Relaxed structures: Zn0.5625Cd0.4375Se/In0.6875Ga0.3125P on Ge0.875Sn0.125(110)

Each layer is strained to the substrate's lattice, and an alloy is one quasirandom cell.

Bulk Zn0.5625Cd0.4375Se, strained in its (110) plane (7 Cd, 16 Se and 9 Zn atoms), relaxed in r2SCAN+rVV10:
32
Lattice="8.1473 0 0 0 11.522 0 0 0 8.3764" pbc="T T T"
Se 6.22 4.442 1.043
Zn 0.041 5.846 1.077
Cd 4.023 5.841 1.09
Se 2.016 10.031 1.054
Zn 0.035 11.463 1.085
Zn 4.024 11.462 1.096
Se 1.913 4.304 1.167
Se 6.116 10.162 1.178
Se 3.957 1.449 3.027
Se 0.113 1.289 3.143
Zn 1.971 2.853 3.122
Cd 6.167 2.86 3.123
Se 0.008 7.219 3.124
Se 4.079 7.452 3.141
Zn 1.976 8.683 3.125
Zn 6.184 8.684 3.122
Se 1.929 4.278 5.109
Se 6.218 10.068 5.116
Se 6.219 4.415 5.234
Zn 0.046 5.838 5.19
Cd 4.03 5.838 5.19
Se 1.923 9.936 5.24
Zn 0.044 11.459 5.195
Cd 4.025 11.493 5.198
Se 0.006 1.157 7.324
Cd 1.976 2.88 7.34
Cd 6.176 2.861 7.342
Se 0.122 7.097 7.332
Se 3.973 7.33 7.329
Zn 1.972 8.68 7.358
Cd 6.194 8.709 7.361
Se 4.072 1.313 7.452

Bulk In0.6875Ga0.3125P, strained in its (110) plane (5 Ga, 11 In and 16 P atoms), relaxed in r2SCAN+rVV10:
32
Lattice="8.1473 0 0 0 11.522 0 0 0 8.1075" pbc="T T T"
P 2.046 9.965 0.911
P 6.122 4.32 1.008
P 2.027 4.351 1.016
In 4.092 5.842 0.994
In 8.13 5.835 0.991
P 6.098 9.885 1.016
In 4.092 11.431 0.996
In 8.126 11.436 0.998
P 4.071 1.385 3.041
P 8.048 7.292 3.039
In 2.033 2.879 3.082
In 6.113 2.87 3.085
P 4.174 7.238 3.145
In 2.04 8.639 3.073
Ga 6.114 8.634 3.076
P 0.001 1.32 3.155
P 6.009 4.444 5.08
P 2.142 4.474 5.065
In 8.132 5.837 5.085
Ga 4.095 5.859 5.082
P 6.205 9.998 5.068
In 4.09 11.433 5.085
Ga 8.13 11.438 5.088
P 1.939 10.078 5.163
P 8.135 1.35 6.984
P 4.074 7.319 6.986
P 4.079 1.416 7.094
In 2.031 2.888 7.054
In 6.113 2.878 7.056
P 0.002 7.373 7.09
Ga 2.032 8.648 7.055
Ga 6.116 8.641 7.061

A superlattice of the two layers (14 Cd, 10 Ga, 22 In, 32 P, 32 Se and 18 Zn atoms), relaxed in r2SCAN:
128
Lattice="8.1473 0 0 0 11.522 0 0 0 32.9678" pbc="T T T"
Cd 4.029 5.917 0.864
Zn 0.022 11.493 0.887
Se 6.219 4.437 1.038
Zn 0.024 5.933 0.989
Se 2.038 10.025 1.015
Se 6.113 10.061 0.966
Zn 4.052 11.489 0.991
Se 1.911 4.33 1.125
Se 0.109 1.216 3.045
Se 3.962 1.398 2.99
Zn 1.964 2.799 3.049
Se 4.08 7.394 3.045
Zn 6.178 8.646 3.001
Cd 6.173 2.802 3.094
Se 0.007 7.189 3.111
Zn 1.985 8.638 3.075
Se 1.925 4.228 5.036
Se 6.212 10.027 5.006
Zn 0.044 5.791 5.147
Cd 4.025 5.795 5.106
Zn 0.036 11.423 5.122
Se 6.217 4.372 5.185
Se 1.918 9.897 5.184
Cd 4.02 11.446 5.155
Se 0.002 1.11 7.261
Cd 1.974 2.836 7.27
Cd 6.176 2.82 7.293
Se 0.117 7.057 7.273
Se 3.973 7.273 7.264
Zn 1.978 8.631 7.294
Cd 6.186 8.67 7.266
Se 4.071 1.275 7.393
Se 6.212 4.393 9.373
Zn 0.031 5.797 9.382
Cd 4.017 5.805 9.425
Se 2.017 9.99 9.362
Zn 0.028 11.416 9.403
Zn 4.026 11.417 9.401
Se 1.908 4.258 9.476
Se 6.11 10.106 9.485
Se 3.954 1.399 11.324
Zn 1.963 2.796 11.427
Cd 6.167 2.798 11.448
Se 0.004 7.196 11.404
Zn 1.98 8.653 11.435
Se 0.11 1.222 11.473
Se 4.074 7.404 11.492
Zn 6.173 8.653 11.453
Se 1.92 4.226 13.406
Zn 0.039 5.781 13.423
Se 6.212 4.377 13.533
Cd 4.016 5.788 13.55
Se 6.215 9.986 13.489
Zn 0.041 11.385 13.53
Cd 4.026 11.411 13.461
Se 1.928 9.865 13.572
Se 0.106 7.095 15.527
Se 8.146 1.201 15.605
Se 4.075 1.349 15.641
Cd 6.169 2.937 15.725
Cd 1.98 2.96 15.736
Zn 1.983 8.667 15.748
Se 3.971 7.223 15.753
Cd 6.168 8.701 15.807
P 2.023 9.984 17.675
P 2.023 4.345 17.819
P 6.116 4.322 17.788
In 8.131 5.789 17.835
In 4.059 11.435 17.84
In -0.001 11.439 17.943
In 4.082 5.777 17.964
P 6.102 9.982 17.968
P 4.061 1.442 19.843
P 8.049 7.346 19.813
In 2.034 2.939 19.912
In 6.107 2.922 19.886
In 2.042 8.696 19.856
Ga 6.116 8.692 19.947
P 0.006 1.401 20.014
P 4.174 7.299 19.998
P 2.145 4.528 21.895
P 6.009 4.493 21.889
Ga 4.097 5.909 21.921
In 8.135 5.888 21.878
P 6.209 10.046 21.925
In 4.091 11.478 21.89
Ga 8.136 11.481 21.922
P 1.941 10.117 21.965
P 8.142 1.395 23.809
P 4.078 7.371 23.809
P 4.083 1.454 23.908
In 2.036 2.929 23.873
In 6.118 2.919 23.861
P 0.005 7.413 23.9
Ga 2.033 8.695 23.865
Ga 6.122 8.688 23.897
P 2.049 10.007 25.832
P 2.033 4.392 25.94
P 6.127 4.362 25.92
In 4.097 5.877 25.898
In 8.138 5.877 25.918
P 6.106 9.931 25.944
In 4.096 11.476 25.931
In 8.134 11.482 25.928
P 4.075 1.425 27.985
In 2.041 2.926 28.007
In 6.114 2.919 27.996
P 4.18 7.266 28.035
P 8.055 7.312 27.987
In 2.046 8.668 27.986
Ga 6.122 8.66 27.978
P 0.005 1.378 28.069
P 6.22 10.051 29.937
P 2.149 4.508 30.009
P 6.009 4.47 30.013
Ga 4.101 5.901 29.977
In 4.101 11.484 30.049
Ga 8.134 11.496 29.994
In 8.135 5.869 30.061
P 1.936 10.138 30.06
P 4.074 7.403 31.814
P 8.143 1.32 31.941
In 2.035 2.828 31.915
In 6.118 2.83 31.93
Ga 6.145 8.643 31.858
Ga 2.014 8.651 31.889
P 4.08 1.386 32.126
P 0.011 7.366 32.108
